Relaxed surfaces of K6Si10O23 (Amm2)

Miller indices refer to the conventional cell with roughly a = 7.8 Å, b = 16.1 Å, c = 9.2 Å. A slab's termination, or an adsorbate's site, needn't be the most stable one. Unless it was free, the lattice is the bulk crystal's, which may come from another functional.

A (011) slab (12 K, 46 O and 20 Si atoms), relaxed in r2SCAN with the first 39 atoms held:
78
Lattice="7.9375 0 0 0 9.2755 0 0 0 31.5291" pbc="T T F"
Si 1.591 7.652 12.126
Si 6.347 7.652 12.126
O 2.42 2.497 12.305
O 5.517 2.497 12.305
O 2.211 9.172 12.277
O 5.726 9.172 12.277
O 0 7.839 12.454
O 0 2.348 13.226
O 2.211 7.009 13.512
O 5.726 7.009 13.512
O 1.445 4.474 13.593
O 6.493 4.474 13.593
Si 1.517 2.823 13.65
Si 6.421 2.823 13.65
O 3.969 5.044 13.757
Si 2.482 5.565 14.16
Si 5.456 5.565 14.16
K 3.969 9.245 14.917
K 0 0.038 15.037
O 2.005 2.211 15.011
O 5.932 2.211 15.011
O 2.42 5.709 15.765
O 5.517 5.709 15.765
O 0 6.578 16.105
Si 1.517 6.702 16.729
Si 6.421 6.702 16.729
K 3.969 3.238 16.779
O 2.005 8.184 16.895
O 5.932 8.184 16.895
K 0 3.332 16.95
O 1.445 5.812 18.122
O 6.493 5.812 18.122
O 3.969 5.663 18.695
K 3.969 9.184 18.678
K 0 0.008 18.847
O 1.899 2.169 18.774
O 6.038 2.169 18.774
Si 2.482 5.745 19.349
Si 5.456 5.745 19.349
O 5.201 1.869 7.422
Si 6.135 0.677 7.711
O 5.8 8.437 7.749
O 7.734 0.967 8.023
K 3.039 2.788 8.296
K 7.874 7.36 8.906
O 0.372 3.353 9.237
Si 0.073 1.837 9.417
K 4.036 7.487 9.424
O 1.417 1.124 10.112
O 6.628 1.333 10.215
O 3.984 1.123 10.672
O 1.854 6.914 10.768
O 6.091 6.88 10.792
K 7.92 4.822 11.258
Si 2.473 1.189 11.356
Si 5.487 1.212 11.361
Si 1.574 2.951 20.097
Si 6.364 2.951 20.097
O 0 3.323 20.297
O 2.304 4.417 20.254
O 5.634 4.417 20.254
O 2.375 7.067 20.295
O 5.562 7.067 20.295
O 3.969 0.639 20.876
O 0 7.456 21.187
O 1.937 2.219 21.564
O 6.001 2.219 21.564
Si 1.545 7.333 21.729
Si 6.393 7.333 21.729
Si 2.787 0.915 21.985
Si 5.15 0.915 21.985
O 1.894 8.893 22.194
O 6.043 8.893 22.194
K 3.968 4.816 22.648
O 1.832 6.238 22.798
O 6.104 6.239 22.797
K 7.937 4.471 22.94
O 3.969 1.253 23.128

A (010) slab (12 K, 46 O and 20 Si atoms), relaxed in r2SCAN with the first 32 atoms held:
78
Lattice="7.9375 0 0 0 9.1925 0 0 0 30.5975" pbc="T T F"
O 2.211 6.801 12.516
O 5.726 6.801 12.516
O 2.005 1.13 13.171
O 5.932 1.13 13.171
K 3.969 3.174 13.187
K 0 3.37 13.184
Si 2.482 6.649 14.092
Si 5.456 6.649 14.092
O 0 8.84 14.175
O 3.969 6.04 14.344
Si 1.517 0.251 14.377
Si 6.421 0.251 14.377
O 1.445 5.616 14.758
O 6.493 5.616 14.758
O 2.42 8.114 14.761
O 5.517 8.114 14.761
O 1.445 1.02 15.84
O 6.493 1.02 15.84
O 2.42 3.518 15.837
O 5.517 3.518 15.837
Si 1.517 4.848 16.221
Si 6.421 4.848 16.221
O 3.969 1.444 16.253
O 0 4.244 16.423
Si 2.482 2.053 16.506
Si 5.456 2.053 16.506
O 2.005 5.726 17.426
O 5.932 5.726 17.426
K 3.969 7.77 17.41
K 0 7.966 17.413
O 2.211 2.205 18.082
O 5.726 2.205 18.082
K 0 2.815 7.323
O 2.16 7.152 7.75
O 5.777 7.152 7.75
O 1.767 4.35 8.013
O 6.17 4.35 8.013
Si 2.415 5.676 8.451
Si 5.522 5.676 8.451
O 3.969 5.52 8.841
O 0 8.15 8.928
Si 1.599 7.971 9.062
Si 6.338 7.971 9.062
K 3.969 2.83 9.579
O 2.259 0.014 9.72
O 5.678 0.014 9.72
O 1.804 6.431 9.947
O 6.134 6.431 9.947
K 0 0.699 11.275
O 2.179 4.251 11.526
O 5.758 4.251 11.526
Si 1.592 5.688 11.459
Si 6.346 5.688 11.459
O 0 5.799 11.718
K 3.969 8.994 11.715
O 0 1.203 18.88
K 3.969 4.398 18.882
Si 1.592 1.092 19.138
Si 6.346 1.092 19.138
O 2.179 8.847 19.072
O 5.758 8.847 19.072
K 0 5.295 19.322
O 1.804 1.835 20.651
O 6.134 1.835 20.651
O 2.259 4.611 20.878
O 5.678 4.611 20.878
K 3.969 7.427 21.019
Si 1.599 3.374 21.535
Si 6.338 3.374 21.535
O 0 3.554 21.669
O 3.969 0.924 21.757
Si 2.415 1.079 22.146
Si 5.522 1.079 22.146
O 1.767 8.946 22.585
O 6.17 8.946 22.585
O 2.16 2.556 22.848
O 5.777 2.556 22.848
K 0 7.411 23.274

A (011) slab (12 K, 46 O and 20 Si atoms), relaxed in r2SCAN with the first 36 atoms held:
78
Lattice="7.9375 0 0 0 9.2755 0 0 0 30.8019" pbc="T T F"
Si 1.591 7.652 12.126
Si 6.347 7.652 12.126
O 2.42 2.497 12.305
O 5.517 2.497 12.305
O 2.211 9.172 12.277
O 5.726 9.172 12.277
O 0 7.839 12.454
O 0 2.348 13.226
O 2.211 7.009 13.512
O 5.726 7.009 13.512
O 1.445 4.474 13.593
O 6.493 4.474 13.593
Si 1.517 2.823 13.65
Si 6.421 2.823 13.65
O 3.969 5.044 13.757
Si 2.482 5.565 14.16
Si 5.456 5.565 14.16
K 3.969 9.245 14.917
K 0 0.038 15.037
O 2.005 2.211 15.011
O 5.932 2.211 15.011
O 2.42 5.709 15.765
O 5.517 5.709 15.765
O 0 6.578 16.105
Si 1.517 6.702 16.729
Si 6.421 6.702 16.729
K 3.969 3.238 16.779
O 2.005 8.184 16.895
O 5.932 8.184 16.895
K 0 3.332 16.95
O 1.445 5.812 18.122
O 6.493 5.812 18.122
O 3.969 5.663 18.695
K 3.969 9.184 18.678
O 1.899 2.169 18.774
O 6.038 2.169 18.774
O 2.29 1.297 7.644
O 5.647 1.297 7.644
O 0 2.394 8.294
K 3.969 8.795 8.368
Si 1.562 2.185 8.745
Si 6.375 2.185 8.745
O 2.13 3.606 9.171
O 5.807 3.606 9.171
K 0 8.285 9.213
O 1.448 1.216 10.119
O 6.49 1.216 10.119
K 3.969 4.933 10.562
O 3.969 1.095 10.71
K 0 4.729 10.721
O 1.863 6.91 10.77
O 6.075 6.91 10.77
Si 2.479 1.194 11.359
Si 5.458 1.194 11.359
K 0 9.232 18.696
Si 2.481 5.773 19.358
Si 5.457 5.773 19.358
Si 1.58 2.954 20.098
Si 6.357 2.954 20.098
O 0 3.288 20.329
O 2.281 4.44 20.256
O 5.656 4.44 20.256
O 2.379 7.092 20.304
O 5.559 7.092 20.304
O 3.969 0.649 20.854
O 0 7.494 21.197
O 1.987 2.251 21.579
O 5.951 2.251 21.579
Si 1.545 7.366 21.737
Si 6.392 7.366 21.737
Si 2.83 0.937 22.01
Si 5.107 0.937 22.01
O 1.908 8.923 22.203
O 6.029 8.923 22.203
K 3.969 4.873 22.592
O 1.831 6.272 22.807
O 6.107 6.272 22.807
K 0 4.49 22.895

A (120) slab (12 K, 46 O and 20 Si atoms), relaxed in r2SCAN with the first 29 atoms held:
78
Lattice="9.1925 0 0 4.5963 11.3098 0 0 0 26.6527" pbc="T T F"
Si 6.649 3.751 11.253
O 10.637 6.335 11.711
O 11.398 8.871 11.742
O 8.114 4.185 11.766
Si 9.444 3.277 12.14
Si 10.513 10.193 12.174
K 3.37 1.363 12.384
O 8.974 9.977 12.393
O 5.616 3.498 12.459
O 3.518 4.951 12.521
K 7.77 7.159 12.523
Si 11.246 5.471 12.947
O 8.84 2.069 13.079
O 10.213 4.269 13.218
Si 4.848 4.591 13.434
O 11.398 10.645 13.49
O 5.726 11.257 13.803
O 5.726 5.792 13.932
K 4.534 8.524 13.868
O 11.398 6.404 14.246
Si 9.444 1.148 14.301
O 5.616 1.47 14.517
O 4.244 3.67 14.657
Si 6.649 0.268 14.788
O 8.114 0.788 15.214
K 7.77 9.89 15.213
O 1.02 2.241 15.277
O 8.974 7.072 15.342
K 7.966 4.376 15.352
O 6.922 4.805 7.832
K 8.773 2.969 8.276
O 0.437 0.264 8.489
Si 12.921 10.77 8.569
O 6.937 0.266 8.65
O 10.195 5.16 8.665
O 5.51 7.027 8.703
O 3.746 9.18 8.719
Si 6.545 5.769 8.976
Si 9.452 6.371 9.219
O 7.923 6.628 9.531
O 4.491 1.197 9.639
O 10.215 7.735 9.629
K 3.238 3.86 9.676
Si 4.716 8.092 9.65
K 7.763 10.134 9.655
Si 6.02 1.023 9.892
O 6.817 2.418 10.302
O 3.544 7.143 10.313
O 6.052 4.998 10.371
O 5.589 8.921 10.656
Si 11.296 7.556 10.864
O 1.141 2.724 10.972
O 11.001 11.3 11.084
K 0.151 0.029 11.399
O 11.72 8.424 15.495
Si 4.875 2.474 15.6
Si 10.538 7.19 15.653
O 3.522 1.63 16.031
O 10.668 10.76 16.075
Si 2.051 2.035 16.535
O 5.858 3.001 16.696
O 11.15 5.967 16.705
K 4.67 5.563 16.779
Si 11.185 9.347 16.759
O 5.584 9.763 16.751
O 10.118 8.276 17.221
O 2.185 3.483 17.307
Si 10.403 4.748 17.351
O 1.412 0.986 17.567
O 8.949 4.643 17.815
O 12.329 9.765 17.825
O 7.937 10.4 17.902
Si 6.423 10.714 17.899
K 7.614 1.356 17.998
Si 4.654 9.127 18.019
O 4.834 7.594 18.201
K 7.863 7.711 18.218
O 5.4 10.181 19.092

A (100) slab (12 K, 46 O and 20 Si atoms), relaxed in r2SCAN with the first 28 atoms held:
78
Lattice="9.1925 0 0 4.5963 8.0566 0 0 0 29.9477" pbc="T T F"
O 4.377 0 12.161
O 1.13 1.901 12.267
O 5.726 6.156 12.267
O 6.801 1.245 12.473
O 11.398 6.811 12.473
Si 6.649 2.821 12.743
O 8.114 3.49 12.682
O 3.518 4.566 12.682
Si 11.246 5.235 12.743
K 9.13 0 14.23
K 3.174 1.917 14.23
O 6.04 3.074 14.23
O 10.637 4.983 14.23
K 7.77 6.14 14.23
Si 6.649 2.821 15.717
Si 11.246 5.235 15.717
O 8.114 3.49 15.779
O 3.518 4.566 15.779
O 6.801 1.245 15.988
O 11.398 6.811 15.988
O 1.13 1.901 16.194
O 5.726 6.156 16.194
O 4.377 0 16.3
Si 5.917 0 16.608
Si 9.444 3.106 16.682
Si 4.848 4.95 16.682
O 5.616 3.487 16.754
O 10.213 4.569 16.754
O 9.007 3.416 7.808
O 4.411 4.641 7.808
O 5.344 0 7.925
O 7.729 1.238 8.579
O 12.325 6.819 8.579
Si 6.652 0 8.737
O 1.936 1.869 8.825
Si 7.901 2.777 8.814
Si 10.302 3.151 8.799
Si 5.706 4.906 8.799
Si 3.304 5.28 8.814
O 6.533 6.188 8.825
O 6.482 3.491 8.974
O 11.079 4.566 8.974
K 4.23 1.748 9.701
K 8.826 6.309 9.701
O 9 3.043 10.126
O 4.404 5.014 10.126
O 6.298 0 10.325
K 0.939 0 10.403
O 5.638 3.488 11.672
O 10.235 4.568 11.672
Si 9.469 3.126 11.85
Si 4.873 4.931 11.85
Si 5.916 0 11.907
K 0.109 0 18.143
O 6.326 0 18.186
O 8.824 2.912 18.173
O 4.228 5.145 18.173
K 3.345 1.965 18.463
K 7.941 6.092 18.463
Si 9.396 3.112 19.722
O 5.574 3.495 19.674
O 10.17 4.562 19.674
Si 4.8 4.945 19.722
Si 5.869 0 19.786
O 4.311 0 19.967
O 1.069 1.865 20.15
O 5.665 6.192 20.15
O 6.696 1.25 20.453
O 11.292 6.806 20.453
O 8.055 3.424 20.606
O 3.459 4.632 20.606
Si 6.533 2.834 20.852
Si 11.129 5.223 20.852
K 8.957 0 21.505
K 3.398 2.697 22.309
O 6.021 3.173 22.292
O 10.617 4.884 22.292
K 7.995 5.359 22.309

A (100) slab (24 K, 92 O and 40 Si atoms), relaxed in r2SCAN with the first 66 atoms held:
156
Lattice="9.2755 0 0 0.1651 15.9691 0 0 0 31.4349" pbc="T T F"
O 4.474 1.378 13.193
O 1.257 4.834 13.193
O 9.195 9.363 13.193
O 5.977 12.819 13.193
Si 2.823 1.321 13.266
Si 7.652 2.845 13.34
Si 2.147 6.227 13.266
Si 7.543 9.306 13.266
Si 3.097 10.83 13.34
Si 6.867 14.212 13.266
O 6.889 4.182 13.648
O 2.334 12.167 13.648
O 3.629 6.061 13.754
O 6.931 7.945 13.754
O 8.349 14.046 13.754
O 2.376 15.93 13.754
O 7.009 1.46 13.96
O 9.172 2.694 13.96
O 2.454 9.444 13.96
O 4.617 10.679 13.96
Si 5.565 0.811 14.23
O 2.497 2.666 14.169
Si 1.19 3.607 14.23
O 1.154 7.191 14.169
Si 1.01 8.796 14.23
O 7.218 10.651 14.169
Si 5.91 11.592 14.23
O 5.875 15.176 14.169
K 9.245 0.054 15.717
O 5.044 1.215 15.717
O 1.108 4.261 15.717
K 4.628 4.278 15.717
K 7.958 6.177 15.717
K 4.689 8.039 15.717
O 0.489 9.199 15.717
O 5.828 12.246 15.717
K 9.349 12.262 15.717
K 3.403 14.162 15.717
Si 5.565 0.811 17.205
Si 1.19 3.607 17.205
Si 1.01 8.796 17.205
Si 5.91 11.592 17.205
O 2.497 2.666 17.266
O 1.154 7.191 17.266
O 7.218 10.651 17.266
O 5.875 15.176 17.266
O 7.009 1.46 17.475
O 9.172 2.694 17.475
O 2.454 9.444 17.475
O 4.617 10.679 17.475
O 3.629 6.061 17.681
O 6.931 7.945 17.681
O 8.349 14.046 17.681
O 2.376 15.93 17.681
O 6.889 4.182 17.787
O 2.334 12.167 17.787
Si 7.652 2.845 18.095
Si 3.097 10.83 18.095
Si 2.823 1.321 18.169
O 4.474 1.378 18.242
O 1.257 4.834 18.242
Si 2.147 6.227 18.169
Si 7.543 9.306 18.169
O 9.195 9.363 18.242
O 5.977 12.819 18.242
Si 6.867 14.212 18.169
O 5.446 0.919 7.66
K 4.553 3.263 7.919
O 1.578 4.287 8.125
K 7.959 5.545 8.42
K 0.338 15.574 8.365
Si 5.663 0.373 9.096
O 2.249 1.945 9.154
O 8.962 2.611 9.293
Si 1.191 3.153 9.294
Si 2.204 5.294 9.348
O 1.324 6.692 9.301
O 7.637 10.067 9.296
O 6.083 14.697 9.254
O 2.782 11.463 9.402
O 3.745 5.446 9.51
O 7.014 1.02 9.841
O 6.593 3.748 9.752
O 2.952 8.719 9.96
O 5.093 10.12 10.027
O 8.634 13.932 9.99
O 4.417 0.775 10.136
Si 7.516 2.534 10.15
O 7.44 7.415 10.159
Si 3.439 10.299 10.176
O 2.198 15.459 10.193
Si 2.8 0.849 10.299
Si 8.091 8.82 10.275
Si 6.52 10.765 10.266
Si 7.106 13.952 10.291
Si 1.69 7.833 10.414
O 6.543 12.337 10.42
O 1.499 4.253 10.481
O 0.409 8.844 10.521
K 3.885 13.613 10.88
K 0.808 12.137 11.163
K 4.947 7.282 11.379
K 4.546 3.79 11.649
O 7.253 9.76 11.592
O 2.465 1.688 11.695
O 7.927 2.57 11.741
O 6.719 14.683 11.71
O 1.994 6.996 11.776
O 3.259 10.502 11.775
K 8.231 5.734 12.027
K 0.268 15.695 12.021
K 4.823 7.711 19.414
K 3.676 13.719 19.408
O 7.814 2.518 19.66
O 1.999 6.698 19.725
O 7.186 9.672 19.74
O 3.372 10.554 19.694
O 6.714 14.981 19.659
O 2.533 1.775 19.843
K 9.267 11.775 19.786
K 0.392 15.266 20.055
K 5.363 4.152 20.272
K 8.44 5.629 20.555
O 4.964 0.859 20.914
O 1.823 4.353 21.015
O 6.219 12.237 20.954
Si 6.41 15.818 21.021
Si 2.385 5.967 21.144
Si 7.521 8.834 21.136
Si 3.37 0.836 21.16
Si 1.799 2.781 21.169
O 6.753 7.474 21.242
Si 7.994 2.314 21.259
O 9.137 8.759 21.299
Si 2.961 10.519 21.285
O 2.885 15.4 21.275
O 0.373 2.135 21.408
O 3.914 5.947 21.445
O 7.507 0.734 21.475
O 2.459 9.004 21.594
O 2.038 11.733 21.683
O 8.466 13.431 21.925
O 7.337 3.479 22.033
O 2.917 2.083 22.139
O 4.407 10.596 22.142
Si 5.912 11.137 22.141
Si 6.925 13.279 22.087
O 6.045 14.677 22.134
O 1.363 6.713 22.18
Si 1.108 8.357 22.339
O 6.969 9.93 22.281
K 3.404 13.53 23.015
K 4.893 7.589 23.07
O 6.298 12.272 23.31
K 9.273 11.248 23.516
O 0.89 8.903 23.775
